Relaxed structures: amorphous SiO2/HfO2 with an oxide layer of 50% Sr and 50% Th

Each slab has the added oxide between SiO2 below and HfO2 above. Learned potentials melted, quenched and relaxed it. DFT then relaxed only its middle, for up to 12 steps.

A slab (Hf24O108Si24Sr4Th4), relaxed in r2SCAN:
164
Lattice="10.5 0 0 0 10.5 0 0 0 29" pbc="T T F"
O 4.016 4.548 5.12
O 1.372 5.433 5.239
O 9.2 5.596 5.192
O 5.059 8.904 5.201
O 6.581 5.103 5.326
O 3.246 7.139 5.299
O 7.426 7.683 5.365
O 7.062 10.428 5.438
O 5.934 2.507 5.484
O 8.515 2.015 5.587
O 2.529 9.743 5.578
Si 2.9 5.617 5.707
O 0.161 3.307 5.76
Si 5.436 4.038 5.791
Si 7.759 6.128 5.774
O 0.315 0.647 5.89
Si 0.003 4.905 5.913
Si 3.629 8.592 5.871
Si 6.535 8.962 5.867
Si 7.073 1.446 6.017
Si 9.963 1.967 6.29
Si 1.467 10.311 6.663
O 2.956 5.472 7.333
O 5.168 4.098 7.407
O 7.894 6.068 7.385
O 0.84 8.974 7.381
O 10.377 5.223 7.512
O 3.792 8.636 7.507
O 6.391 8.9 7.506
O 7.075 1.338 7.636
O 2.117 0.875 7.737
O 9.82 1.981 7.91
O 5.305 6.587 7.866
Si 4.356 5.309 8.131
O 4.625 1.343 8.215
Si 5.158 8.145 8.248
Si 9.157 5.873 8.365
O 9.75 7.362 8.803
Si 0.003 8.829 8.807
Si 3.188 1.192 8.9
Si 6.095 1.396 8.89
O 9.528 10.099 8.935
Si 9.681 1.219 9.354
O 2.903 2.647 9.534
O 4.007 5.063 9.675
O 8.786 5.135 9.73
O 6.099 2.735 9.777
O 4.997 8.355 9.838
O 6.134 0.099 9.873
O 3.447 0.06 10.062
O 0.869 8.727 10.204
O 8.411 1.642 10.26
O 0.382 1.52 10.386
Si 3.415 3.797 10.519
Si 4.835 9.848 10.522
Sr 0.884 6.101 10.814
Si 6.153 2.938 11.379
Si 8.454 5.078 11.375
O 2.216 4.268 11.452
O 4.553 3.334 11.619
O 7.159 4.152 11.663
Si 0.588 9.114 11.847
O 9.78 4.351 11.97
O 8.321 6.532 11.981
Sr 7.639 8.763 11.986
O 5.159 9.709 12.078
O 9.746 9.993 12.096
Th 9.572 1.963 12.283
O 1.891 9.96 12.337
O 6.434 1.72 12.385
O 0.506 7.664 12.542
O 3.936 5.616 13.386
O 1.11 1.765 13.517
Si 2.081 0.448 13.606
O 3.576 1.154 13.594
Th 2.94 3.647 13.628
Hf 5.576 0.408 13.668
O 7.25 9.9 14.101
Sr 9.911 6.198 14.237
O 8.611 2.596 14.251
O 4.698 8.155 14.408
O 1.315 4.652 14.608
Si 4.525 6.543 14.577
O 1.84 10.132 14.979
O 5.802 5.741 15.192
O 6.077 2.179 15.274
Si 7.692 2.52 15.616
O 8.175 7.339 15.702
O 5.016 10.475 15.669
O 3.326 6.569 15.751
O 3.38 3.27 15.896
Th 3.343 8.915 16.219
Th 7.339 9.437 16.317
O 7.746 3.973 16.434
O 8.282 1.198 16.451
Hf 1.993 5.141 16.5
Hf 4.437 1.759 16.635
O 0.533 6.496 16.564
Sr 0.552 1.48 16.706
Hf 7.097 5.966 16.676
O 5.938 7.717 17.086
O 2.965 0.563 17.36
O 1.148 3.67 17.627
O 1.72 8.636 17.846
O 9.121 9.048 17.841
O 8.653 6.106 18.237
Hf 10.43 7.421 18.219
O 5.373 2.273 18.337
O 2.918 5.542 18.28
O 5.485 9.78 18.251
O 5.87 5.765 18.607
O 0.404 0.591 19.052
Hf 5.519 7.82 19.09
Hf 5.462 4.054 19.402
Hf 1.836 4.382 19.421
Hf 2.129 9.995 19.403
Hf 9.128 4.629 19.531
O 0.33 5.861 19.525
Hf 9.196 10.162 19.529
O 7.557 0.741 19.611
Hf 5.53 0.546 19.721
O 7.312 3.614 19.932
O 3.756 8.41 19.912
O 3.58 0.699 19.978
O 0.049 3.312 19.96
O 3.632 3.506 20.007
O 7.144 8.376 19.983
O 0.169 8.631 19.975
O 1.958 4.564 21.578
O 5.46 4.565 21.578
O 8.958 4.564 21.577
O 1.957 9.816 21.59
O 5.46 9.815 21.588
O 8.956 9.816 21.593
O 1.958 2.035 21.777
O 5.456 2.037 21.778
O 8.957 2.037 21.779
O 1.958 7.29 21.782
O 5.457 7.289 21.781
O 8.958 7.289 21.783
Hf 3.707 3.15 22.061
Hf 0.208 3.15 22.059
Hf 7.206 3.151 22.06
Hf 0.208 8.404 22.075
Hf 3.708 8.402 22.072
Hf 7.208 8.403 22.073
Hf 1.957 0.567 23.172
Hf 5.457 0.565 23.171
Hf 8.956 0.569 23.173
Hf 1.957 5.812 23.164
Hf 5.457 5.812 23.164
Hf 8.957 5.811 23.164
O 0.207 4.516 23.534
O 3.709 4.516 23.535
O 7.21 4.517 23.534
O 0.208 9.77 23.549
O 3.712 9.768 23.546
O 7.205 9.77 23.549
O 0.208 1.712 23.589
O 3.706 1.71 23.592
O 7.205 1.712 23.59
O 0.208 6.956 23.593
O 3.706 6.956 23.594
O 7.205 6.957 23.593

A slab (Hf24O108Si24Sr4Th4), relaxed in r2SCAN:
164
Lattice="10.5 0 0 0 10.5 0 0 0 29" pbc="T T F"
O 4.233 2.712 5.131
O 6.726 3.791 5.061
O 1.91 1.123 5.521
O 9.252 4.657 5.557
Si 5.255 3.833 5.746
O 4.84 5.424 5.725
O 0.233 6.815 5.874
O 0.331 9.541 5.896
Si 3.357 1.663 6.047
Si 7.985 3.82 6.089
O 4.16 0.255 6.275
O 8.543 8.26 6.35
O 8.288 2.269 6.408
Si 10.364 5.351 6.513
Si 10.164 8.204 6.509
Si 1.011 0.326 6.622
O 1.026 4.237 6.656
O 6.202 9.382 6.749
O 4.175 7.852 6.881
Si 4.406 6.244 7.091
Si 4.647 9.438 7.128
O 10.489 1.35 7.328
O 2.946 2.609 7.328
O 5.408 3.419 7.343
Si 7.622 9.087 7.403
O 7.623 4.59 7.479
O 3.037 5.492 7.481
Si 8.918 1.454 7.646
Si 2.288 4.052 7.657
O 8.337 10.475 7.74
O 1.908 10.267 7.846
O 9.9 5.67 8.045
O 10.433 8.205 8.123
Si 6.268 4.406 8.332
O 5.475 5.844 8.299
O 4.267 9.809 8.669
O 7.386 8.302 8.788
O 8.599 2.178 9.043
Si 10.288 6.881 9.051
O 1.697 3.916 9.186
Si 2.774 10.149 9.192
O 1.263 6.621 9.658
O 6.836 3.979 9.781
O 2.91 1.02 9.982
Si 8.267 3.222 10.225
O 9.138 7.035 10.181
O 2.134 9.04 10.167
Si 7.79 7.952 10.332
O 9.703 4.044 10.389
Si 0.81 3.792 10.53
Si 2.214 7.504 10.635
O 3.78 7.064 10.661
O 6.488 7.226 10.989
O 1.027 2.326 11.211
O 8.223 9.19 11.314
Si 2.551 1.73 11.385
O 7.864 2.549 11.598
Si 5.028 7.635 11.623
O 3.678 2.774 11.731
O 1.426 4.763 11.721
O 4.908 9.239 11.858
O 1.493 7.317 12.088
Sr 5.779 1.484 12.216
O 10.478 10.158 12.392
O 2.486 0.547 12.547
Si 0.835 5.938 12.691
Si 8.984 9.579 12.719
O 9.748 5.709 12.873
O 4.702 6.978 13.088
Sr 3.711 4.654 13.337
Si 1.174 0.041 13.427
O 8.21 0.268 13.517
Sr 9.04 2.631 13.593
O 9.124 8.36 13.78
O 5.067 2.983 14.113
Th 4.1 9.232 14.059
O 1.37 5.846 14.233
O 0.714 1.395 14.254
O 1.745 9.325 14.294
O 5.602 0.374 14.423
Th 9.432 6.503 14.938
O 6.451 8.47 14.926
O 7.714 5.22 15.363
O 7.372 2.154 15.542
Hf 4.922 1.84 15.638
Th 7.567 10.241 15.728
O 3.493 0.293 15.996
O 9.867 3.533 15.989
O 4.043 8.193 16.022
Hf 0.786 2.162 16.117
O 2.834 2.87 16.137
O 4.166 5.441 16.192
Th 5.957 6.818 16.28
Sr 2.146 6.844 16.4
O 9.785 0.709 16.507
O 8.559 8.06 16.562
Hf 7.821 3.619 16.793
O 5.625 3.131 17.21
O 5.709 0.58 17.32
O 10.38 6.55 17.424
Hf 3.683 4.008 17.484
Hf 4.085 9.658 17.55
O 6.792 5.278 17.772
Si 9.459 7.825 17.923
O 5.776 8.488 17.942
O 0.916 1.866 18.079
O 2.051 4.962 18.062
O 8.032 2.141 18.348
O 2.819 8.151 18.307
O 0.012 9.058 18.252
O 8.116 9.959 18.444
Hf 9.635 0.687 18.481
Hf 6.035 1.92 19.012
O 3.866 2.6 19.049
O 9.117 4.683 19.017
O 2.982 0.007 19.137
O 8.465 7.414 19.154
Hf 0.494 5.257 19.274
Hf 6.895 8.827 19.586
Hf 1.611 8.908 19.599
Hf 2.132 1.821 19.695
Hf 7.361 5.401 19.67
O 6.24 3.691 20.032
O 5.947 0.128 20.054
O 0.57 0.257 20.096
O 0.758 7.088 20.104
O 0.938 3.503 20.152
O 6.125 7.012 20.159
O 2.031 1.858 21.765
O 7.281 1.861 21.764
O 2.029 5.348 21.766
O 7.28 5.351 21.766
O 2.027 8.849 21.762
O 7.277 8.854 21.76
O 4.754 1.851 21.964
O 10.002 1.852 21.958
O 4.751 5.349 21.965
O 10.001 5.351 21.962
O 4.749 8.847 21.958
O 10 8.852 21.952
Hf 0.615 0.102 22.244
Hf 5.863 0.099 22.246
Hf 0.618 3.601 22.248
Hf 0.614 7.101 22.245
Hf 5.863 7.098 22.248
Hf 5.868 3.601 22.252
Hf 8.529 1.85 23.348
Hf 3.276 8.845 23.349
Hf 8.528 8.851 23.344
Hf 3.279 1.848 23.352
Hf 3.278 5.346 23.353
Hf 8.529 5.351 23.351
O 1.981 0.102 23.718
O 7.232 0.104 23.717
O 1.984 3.601 23.726
O 7.235 3.604 23.727
O 1.981 7.098 23.721
O 7.233 7.105 23.719
O 4.421 0.093 23.771
O 9.673 0.099 23.769
O 4.427 3.596 23.778
O 9.677 3.599 23.772
O 4.422 7.098 23.776
O 9.674 7.104 23.77

A slab (Hf24O108Si24Sr4Th4), relaxed in r2SCAN:
164
Lattice="10.5 0 0 0 10.5 0 0 0 30" pbc="T T F"
O 2.177 1.953 5.216
O 4.917 3.121 5.478
O 10.025 1.533 5.634
O 7.594 2.522 5.73
O 1.139 9.95 5.736
O 7.888 10.375 5.863
Si 1.027 1.058 5.994
Si 3.613 2.255 5.989
O 4.228 0.771 6.163
Si 8.544 1.323 6.279
Si 6.32 3.353 6.315
O 6.665 4.953 6.322
O 7.317 7.693 6.26
O 0.892 7.412 6.474
O 9.104 5.886 6.596
O 3.289 8.769 6.614
O 0.946 4.78 6.817
Si 1.653 8.799 6.783
Si 7.544 6.204 6.902
Si 7.343 9.203 6.863
Si 0.102 6.146 7.124
Si 4.272 9.977 7.132
O 3.107 3.1 7.289
O 5.803 9.532 7.255
O 1.308 1.248 7.6
O 6.145 2.661 7.793
Si 2.081 4.221 7.824
O 8.712 1.345 7.923
O 8.376 9.32 8.143
O 3.034 5.487 8.18
O 1.35 9.315 8.325
O 3.615 0.023 8.517
O 7.179 6.339 8.481
Si 2.012 0.276 8.711
O 10.498 6.438 8.704
Si 8.544 0.18 9.047
O 1.49 3.712 9.238
O 5.068 4.342 9.175
Si 5.835 2.964 9.37
Si 4.058 5.533 9.416
O 4.873 6.9 9.558
Si 6.467 6.662 9.906
O 7.226 0.071 10.022
O 1.784 0.939 10.124
O 7.238 3.158 10.124
O 9.66 0.533 10.156
O 4.903 1.964 10.288
Si 10.196 6.277 10.266
O 8.867 5.431 10.361
O 6.88 8.066 10.626
Si 1.885 4.305 10.678
O 3.236 5.167 10.762
O 6.61 5.508 11.024
O 9.534 3.147 11.119
Si 8.075 4.188 11.078
O 0.745 5.343 11.137
O 10.258 7.66 11.092
Si 6.734 9.574 11.204
Si 9.504 1.553 11.452
O 5.243 10.111 11.541
Si 1.813 1.484 11.626
Si 4.722 1.153 11.708
O 1.942 3.121 11.755
O 3.178 0.922 12.235
O 0.388 1.212 12.318
O 8.208 1.278 12.326
O 7.909 4.165 12.712
Si 10.386 7.615 12.747
O 7.322 9.352 12.743
O 5.371 1.908 12.963
O 9.925 9.102 13.226
Sr 6.88 6.35 13.3
O 9.296 6.504 13.268
O 1.222 6.964 13.346
Th 0.229 4.666 13.632
Si 8.503 9.477 13.914
Th 7.3 2.38 14.101
O 2.225 4.419 14.391
O 8.576 0.338 14.773
O 5.766 4.148 14.807
O 9.411 3.167 14.891
O 7.961 8.324 14.949
Sr 5.468 9.489 15.107
O 5.294 7.03 15.231
O 2.033 1.531 15.339
Th 3.643 2.917 15.304
Sr 2.502 6.773 15.48
O 3.194 9.117 15.639
O 5.785 1.461 15.714
O 10.462 5.617 15.836
O 0.182 8.745 15.983
O 7.882 5.655 16.123
Th 0.209 0.531 16.204
Hf 9.335 7.343 16.169
Hf 5.838 5.511 16.253
Hf 9.233 4.103 16.668
O 3.931 4.878 16.773
O 0.253 2.823 17.311
O 7.456 3.163 17.401
Hf 3.206 9.341 17.513
O 5.024 10.101 17.553
Hf 5.838 1.577 17.732
O 4.101 2.54 17.684
O 9.289 0.29 17.885
O 2.688 7.444 17.939
O 1.712 0.062 18.056
O 9.04 7.482 18.063
O 5.919 5.413 18.37
O 9.399 4.673 18.645
Hf 4.118 4.352 18.773
O 2.165 4.754 18.989
Hf 0.606 3.484 19.142
O 6.681 0.537 19.204
Hf 7.44 4.372 19.229
O 5.805 3.069 19.561
Hf 8.521 0.436 19.651
O 1.989 2.088 19.86
O 9.368 2.341 19.881
Hf 2.273 7.166 19.864
O 3.257 9.137 19.913
Hf 9.376 7.528 20.003
O 0.613 8.773 20.014
Hf 1.738 10.437 20.057
Sr 5.776 8.716 20.21
O 7.765 6.126 20.348
O 3.975 6.176 20.325
O 8.222 9.089 20.339
O 0.511 6.2 20.405
O 4.034 3.78 21.226
O 7.547 3.784 21.276
O 0.56 3.669 21.367
O 0.498 0.878 21.49
O 4.059 1.277 21.564
O 7.591 1.304 21.585
Hf 5.752 2.713 21.719
Hf 2.393 2.745 21.795
Hf 9.259 2.77 21.874
O 2.291 7.175 22.158
O 5.793 7.174 22.152
O 9.305 7.171 22.157
Hf 0.562 5.638 22.357
Hf 4.062 5.641 22.355
Hf 7.567 5.639 22.355
O 2.296 9.746 22.835
O 5.801 9.747 22.823
O 9.296 9.742 22.837
O 9.311 4.648 22.862
O 2.311 4.652 22.854
O 5.812 4.655 22.852
Hf 0.541 0.344 23.382
Hf 4.043 0.347 23.372
Hf 7.544 0.346 23.383
O 2.301 1.682 23.537
O 5.8 1.682 23.539
O 9.302 1.678 23.555
Hf 2.298 8.078 23.963
Hf 5.799 8.083 23.958
Hf 9.302 8.074 23.965
O 0.552 6.823 24.102
O 4.052 6.827 24.096
O 7.552 6.829 24.093
O 0.548 9.264 24.683
O 4.054 9.269 24.675
O 7.542 9.267 24.683

A slab (Hf24O108Si24Sr4Th4), relaxed in r2SCAN:
164
Lattice="10.5 0 0 0 10.5 0 0 0 29" pbc="T T F"
O 7.251 0.693 5.049
O 4.544 0.043 5.132
O 0.292 7.362 5.079
O 1.915 9.595 5.204
O 9.718 9.804 5.164
O 3.735 7.748 5.274
O 5.562 2.706 5.522
O 0.119 4.393 5.497
Si 0.486 8.895 5.649
Si 5.759 1.071 5.686
Si 3.477 9.357 5.654
Si 8.717 0.44 5.78
O 9.642 1.796 5.779
O 4.323 5.068 5.779
Si 0.344 5.976 5.976
Si 3.5 6.407 6.236
Si 5.507 4.121 6.394
Si 10.071 3.192 6.491
O 6.832 5.11 6.526
O 1.92 6.02 6.453
O 9.479 6.137 6.905
O 5.866 0.78 7.282
O 8.721 3.647 7.256
O 0.529 8.757 7.283
O 3.595 9.379 7.283
O 8.28 10.356 7.252
Si 8.234 5.179 7.393
O 0.654 3.058 7.707
O 4.152 6.838 7.663
O 6.113 8.684 7.668
O 5.189 3.599 7.902
Si 6.819 10.139 7.935
Si 4.563 8.34 8.087
O 0.574 0.648 8.279
Si 0.458 9.596 8.655
Si 0.332 2.109 9.026
O 8.077 5.538 8.954
Si 5.179 3.081 9.414
O 9.457 9.448 9.381
O 6.787 10.383 9.529
O 4.405 8.503 9.647
O 4.511 1.583 9.729
O 9.496 2.155 9.852
O 1.1 8.69 9.909
O 6.632 2.538 9.99
O 1.458 2.655 10.135
O 0.052 4.983 10.155
Si 5.951 1.024 10.318
Si 8.966 5.538 10.338
O 4.6 4.207 10.433
Sr 2.925 7.073 10.577
O 9.3 7.127 10.628
Si 10.034 8.538 10.579
Si 0.952 3.924 11.001
O 2.353 4.663 11.475
O 8.182 4.84 11.495
O 6.229 0.648 11.844
Sr 8.29 2.555 11.808
Si 3.886 4.234 11.901
O 9.766 9.16 12.056
O 0.085 3.638 12.4
O 1.806 7.811 12.462
O 4.044 2.842 12.689
Th 7.303 9.272 12.665
O 4.524 5.458 12.76
O 5.856 7.678 13.237
O 9.99 6.164 13.413
Hf 0.386 8.066 13.56
Si 0.134 4.691 13.676
O 2.1 1.631 13.897
Si 5.441 6.26 13.888
O 7.831 0.339 14.051
O 1.678 4.69 14.068
Si 3.636 2.221 14.151
O 8.53 8.293 14.318
O 6.746 5.459 14.47
O 4.527 0.937 14.62
O 0.871 9.753 14.871
O 9.759 4.281 15.037
Si 1.311 0.844 15.075
O 4.493 6.476 15.236
O 3.888 3.396 15.268
O 1.026 7.095 15.297
O 10.416 1.513 15.502
Th 8.577 6.433 15.555
Th 2.535 5.257 15.951
Th 8.612 10.363 16.015
O 2.381 0.954 16.301
O 5.878 9.125 16.333
Sr 6.214 3.546 16.381
Hf 4.349 10.472 16.369
O 8.216 2.087 16.538
O 3.208 8.618 16.613
O 9.433 8.211 16.707
Hf 9.866 3.124 16.794
Hf 1.125 8.443 16.781
O 1.46 3.518 16.962
Hf 5.002 7.484 17.113
O 6.709 6.214 17.191
O 5.534 1.348 17.319
O 8.811 4.646 17.737
O 0.43 10.123 17.71
O 3.965 5.696 17.798
O 1.035 6.755 17.898
Hf 2.173 1.963 18.184
O 7.567 0.109 18.27
O 3.519 0.295 18.274
O 0.191 2.073 18.632
Si 6.402 1.259 18.7
O 4.606 8.169 18.967
O 6.894 2.726 19.083
O 3.4 3.219 19.075
Hf 7.469 5.865 19.056
O 7.255 7.75 19.235
Hf 3.861 4.994 19.663
Hf 0.528 7.036 19.744
O 1.806 8.704 19.748
Hf 0.377 10.349 19.662
O 9.675 8.644 19.811
Hf 3.65 9.606 19.796
Hf 7.801 9.461 19.887
O 5.796 0.359 20.032
Sr 9.076 3.159 20.114
O 5.767 5.548 20.14
O 9.27 5.901 20.192
O 2.111 0.769 20.261
O 2.184 5.918 20.309
O 9.125 0.628 20.368
O 0.455 4.545 21.929
O 3.955 4.543 21.927
O 7.452 4.545 21.93
O 0.456 9.796 21.927
O 3.953 9.792 21.928
O 7.452 9.795 21.925
O 0.455 1.822 22.122
O 3.954 1.819 22.123
O 7.453 1.821 22.122
O 0.453 7.07 22.121
O 3.954 7.067 22.122
O 7.453 7.07 22.122
Hf 2.203 0.705 22.413
Hf 5.703 0.705 22.413
Hf 9.204 0.707 22.409
Hf 2.203 5.954 22.411
Hf 5.703 5.954 22.413
Hf 9.203 5.956 22.413
Hf 0.455 3.29 23.513
Hf 3.955 3.289 23.511
Hf 7.454 3.29 23.513
Hf 0.455 8.54 23.509
Hf 3.954 8.538 23.512
Hf 7.454 8.54 23.509
O 2.204 2.14 23.94
O 5.704 2.14 23.939
O 9.204 2.142 23.937
O 2.205 4.581 23.884
O 5.701 4.581 23.885
O 9.204 4.584 23.886
O 2.203 7.39 23.936
O 5.704 7.39 23.938
O 9.204 7.393 23.937
O 2.203 9.831 23.885
O 5.704 9.831 23.884
O 9.203 9.833 23.879

A slab (Hf24O108Si24Sr4Th4), relaxed in r2SCAN:
164
Lattice="10.5 0 0 0 10.5 0 0 0 29" pbc="T T F"
O 6.674 5.241 5.032
O 9.338 4.465 5.173
O 5.724 2.921 5.277
O 8.583 6.984 5.262
O 5.652 0.36 5.406
O 0.932 2.723 5.549
O 3.814 4.537 5.487
O 0.122 8.522 5.504
O 7.84 9.416 5.5
O 1.144 0.239 5.747
Si 5.435 4.437 5.731
Si 8.158 5.497 5.662
O 5.369 8.294 5.652
O 3.397 1.702 5.84
O 3.029 6.829 5.868
Si 9.041 8.372 5.918
Si 5.002 1.686 6.022
Si 0.051 3.935 6.127
Si 6.322 9.556 6.066
Si 1.845 1.586 6.249
O 1.177 5.092 6.349
Si 2.759 5.348 6.45
O 2.973 9.179 6.394
Si 1.333 9.261 6.351
Si 4.019 7.942 6.484
O 5.596 4.886 7.293
O 8.157 5.403 7.289
O 9.838 3.473 7.521
O 8.956 8.503 7.54
O 5.412 1.902 7.568
O 6.14 9.698 7.684
O 1.737 1.59 7.869
O 4.577 7.365 7.921
O 0.969 8.95 7.907
O 3.217 5.222 8.033
Si 8.679 4.283 8.34
Si 4.744 5.787 8.346
O 9.903 0.354 8.602
Si 9.995 9.21 8.552
O 7.448 3.324 8.798
Si 6.124 2.358 8.936
Si 0.763 1.215 9.132
Si 5.668 10.001 9.175
O 4.076 10.273 9.254
O 6.516 0.883 9.622
O 9.486 4.821 9.625
O 4.963 3.031 9.838
O 5.459 5.998 9.771
O 0.163 2.439 9.986
O 9.859 8.493 9.975
O 6.004 8.747 10.085
O 1.676 0.313 10.152
Si 10.193 3.836 10.744
O 7.731 6.997 10.68
Si 6.128 7.233 10.683
Si 3.217 10.43 10.653
Sr 1.467 7.511 10.987
O 1.066 4.601 11.193
Si 8.85 8.028 11.286
O 3.977 1.109 11.45
Si 4.646 2.59 11.405
O 3.19 9.111 11.548
Sr 8.129 1.135 11.719
O 9.126 3.449 11.845
O 3.432 3.487 11.99
O 3.071 6.066 11.988
O 8.359 9.351 11.978
O 6.074 2.619 12.123
O 9.877 7.13 12.14
O 5.519 7.206 12.141
Si 2.348 4.668 12.225
Th 7.416 3.901 13.646
Th 3.895 7.68 13.565
O 1.722 7.779 13.574
O 1.794 4.534 13.753
O 8.272 1.949 14.069
O 5.077 3.958 14.433
O 9.3 4.969 14.43
Th 10.322 6.93 14.419
O 6.534 6.008 14.59
O 5.652 8.502 14.904
O 2.337 1.921 14.996
Hf 3.202 3.745 15.065
O 8.315 8.061 15.087
O 0.189 0.42 15.258
Sr 10.377 3.023 15.3
Si 6.823 7.468 15.281
Sr 8.378 0.037 15.55
Si 1.657 0.674 15.802
O 3.758 5.897 15.756
O 2.614 9.885 16.045
O 7.269 3.654 16.114
Hf 5.635 4.92 16.245
O 0.942 7.001 16.33
O 4.354 3.29 16.733
O 1.855 4.175 16.693
O 6.614 6.871 16.844
Hf 2.379 6.244 17.334
O 1.55 1.267 17.418
O 9.106 1.713 17.479
Hf 7.852 3.18 17.999
Hf 2.803 9.874 18.048
Hf 2.919 2.933 18.143
O 9.103 4.86 18.11
O 3.563 7.991 18.068
O 8.991 8.012 18.141
O 3.929 1.056 18.222
O 6.376 4.701 18.287
O 3.544 4.91 18.443
Hf 7.822 6.474 18.462
O 1.056 9.567 18.94
O 6.636 2.119 19.094
O 0.999 6.378 19.089
O 6.086 9.709 19.226
Th 10.322 1.169 19.325
O 1.183 3.195 19.344
Hf 10.257 8.149 19.614
Hf 5.259 0.942 19.713
Hf 10.431 4.744 19.692
Hf 4.91 8.18 19.71
Hf 4.972 4.9 19.766
O 6.308 6.703 19.753
O 9.083 3.049 20.045
O 4.041 2.963 20.06
O 9.086 6.412 20.218
O 3.674 9.848 20.166
O 9.245 9.887 20.194
O 3.831 6.476 20.304
O 5.023 1.178 21.818
O 10.275 1.187 21.823
O 5.017 4.681 21.814
O 10.268 4.695 21.82
O 5.025 8.177 21.821
O 10.276 8.201 21.83
O 2.494 1.185 22.015
O 7.744 1.185 22.019
O 2.488 4.684 22.006
O 7.74 4.691 22.013
O 2.495 8.187 22.018
O 7.746 8.19 22.025
Hf 3.604 2.935 22.295
Hf 8.854 2.94 22.3
Hf 3.608 6.434 22.297
Hf 8.858 6.439 22.309
Hf 3.61 9.935 22.302
Hf 8.863 9.94 22.314
Hf 1.021 1.188 23.408
Hf 6.27 1.183 23.406
Hf 1.02 4.688 23.403
Hf 6.266 4.684 23.401
Hf 1.026 8.19 23.413
Hf 6.271 8.182 23.41
O 2.164 2.939 23.825
O 4.969 2.935 23.772
O 7.411 2.936 23.825
O 10.22 2.947 23.774
O 2.17 6.434 23.824
O 4.973 6.427 23.775
O 7.416 6.433 23.834
O 10.227 6.444 23.783
O 2.169 9.94 23.83
O 4.974 9.931 23.779
O 7.416 9.936 23.836
O 10.226 9.947 23.794

A slab (Hf24O108Si24Sr4Th4), relaxed in r2SCAN:
164
Lattice="10.5 0 0 0 10.5 0 0 0 29" pbc="T T F"
O 9.456 5.36 5.048
O 4.896 7.964 5.043
O 6.75 5.894 5.069
O 4.37 0.25 5.344
O 0.571 7.324 5.344
O 1.628 4.806 5.43
O 2.514 9.02 5.445
O 4.18 5.397 5.502
Si 5.356 6.507 5.663
O 6.089 2.103 5.811
O 3.513 2.834 5.789
Si 0.357 5.767 5.783
Si 4.083 9.208 5.768
O 0.042 10.028 5.798
Si 8.049 5.33 5.874
Si 1.043 8.726 6.004
Si 3.06 4.377 6.103
Si 4.574 1.642 6.162
O 7.927 3.803 6.383
O 8.487 1.21 6.58
Si 7.349 2.369 6.791
Si 9.803 0.37 7.002
O 8.207 6.273 7.195
O 5.62 6.753 7.245
O 4.476 9.098 7.349
O 0.142 5.611 7.404
O 1.114 8.47 7.597
O 0.369 1.413 7.706
O 2.906 4.525 7.726
O 4.504 1.344 7.767
O 9.441 9.755 8.131
Si 4.758 7.742 8.183
O 6.78 2.412 8.327
Si 9.351 6.058 8.309
O 3.315 7.041 8.349
Si 0.017 8.71 8.754
Si 5.59 1.496 8.956
Si 2.805 5.568 8.967
O 9.615 7.441 9.03
Si 0.918 2.026 9.118
O 0.268 3.471 9.096
O 2.501 2.3 9.426
O 6.139 0.1 9.547
O 9.104 5.132 9.615
O 5.531 7.973 9.558
O 1.36 5.734 9.718
O 3.745 4.713 10.045
O 5.032 2.439 10.143
Si 0.138 4.654 10.156
O 0.592 9.227 10.174
O 0.287 1.256 10.368
Si 3.527 3.071 10.456
Si 5.729 9.317 10.498
Sr 6.566 5.217 10.89
O 4.329 9.748 11.144
Si 0.494 10.439 11.289
O 6.943 8.911 11.438
O 0.232 4.44 11.698
O 9.351 7.664 11.923
O 1.92 0.052 12.035
O 3.332 2.817 11.988
O 9.754 0.074 12.335
O 2.616 8.078 12.403
Si 3.214 9.553 12.414
Si 7.901 8.02 12.487
O 6.965 3.84 12.62
Sr 5.517 1.729 12.83
O 7.08 6.643 12.819
Th 0.804 6.675 12.84
Sr 1.404 3.11 13.428
O 2.448 5.259 13.459
O 4.031 10.16 13.636
O 8.04 9.083 13.718
Si 9.177 10.236 13.865
Hf 7.594 5.005 14.12
O 9.521 5.63 14.068
O 8.442 1.026 14.579
O 10.456 9.729 14.663
O 1.227 7.061 14.927
O 5.189 1.729 15.109
O 5.809 4.368 15.226
O 4.888 7.476 15.443
O 8.328 3.527 15.501
Th 3.201 5.968 15.452
O 1.027 4.374 15.805
O 2.321 0.975 15.851
O 10.46 1.817 15.905
Si 8.85 2.028 15.865
Si 5.05 3.097 15.905
O 3.502 3.575 16.035
O 7.644 6.073 15.966
Th 4.49 10.104 16.075
Th 10.159 6.083 16.366
Hf 0.835 10.091 16.405
O 6.577 9.432 16.485
Hf 1.729 2.696 16.666
O 2.521 9.061 16.746
Hf 6.345 7.539 16.825
O 10.468 8.277 17.061
Hf 7.167 4.423 17.345
O 8.247 1.853 17.368
O 5.713 2.963 17.39
O 2.152 6.339 17.458
O 5.637 5.772 17.72
O 4.564 0.641 18.091
O 9.086 4.833 18.057
O 4.725 8.253 18.067
O 10.378 0.154 18.154
O 8.262 7.347 18.217
O 1.708 2.268 18.484
Hf 2.778 7.885 18.491
Hf 9.756 8.652 18.871
Hf 8.579 1.172 19.257
Hf 4.905 2.179 19.28
O 8.188 9.798 19.342
O 4.132 3.976 19.439
O 6.958 4.454 19.41
O 1.511 9.205 19.388
Hf 5.071 5.619 19.745
Hf 8.415 5.924 19.741
Hf 1.489 0.742 19.76
Sr 5.819 9.446 19.91
O 6.733 1.611 20.058
O 3.557 6.958 20.133
O 10.066 7.103 20.144
O 3.322 1.407 20.312
O 10.237 1.631 20.278
O 6.716 6.944 20.291
O 1.538 0.367 21.901
O 5.048 0.367 21.902
O 8.539 0.365 21.905
O 1.538 5.617 21.901
O 5.045 5.618 21.903
O 8.538 5.614 21.905
O 1.537 2.891 22.094
O 5.04 2.892 22.095
O 8.537 2.89 22.101
O 1.54 8.142 22.093
O 5.042 8.142 22.097
O 8.54 8.141 22.099
Hf 3.289 1.778 22.385
Hf 6.788 1.775 22.39
Hf 10.287 1.776 22.387
Hf 3.29 7.028 22.385
Hf 6.791 7.025 22.389
Hf 10.289 7.027 22.387
Hf 1.539 4.362 23.483
Hf 5.04 4.362 23.485
Hf 8.538 4.361 23.488
Hf 1.541 9.612 23.483
Hf 5.043 9.612 23.485
Hf 8.541 9.611 23.488
O 3.291 0.404 23.853
O 6.79 0.402 23.864
O 10.29 0.404 23.86
O 3.287 3.214 23.909
O 6.786 3.211 23.915
O 10.29 3.213 23.912
O 3.288 5.654 23.855
O 6.789 5.652 23.862
O 10.287 5.654 23.859
O 3.29 8.464 23.91
O 6.791 8.461 23.914
O 10.292 8.463 23.911
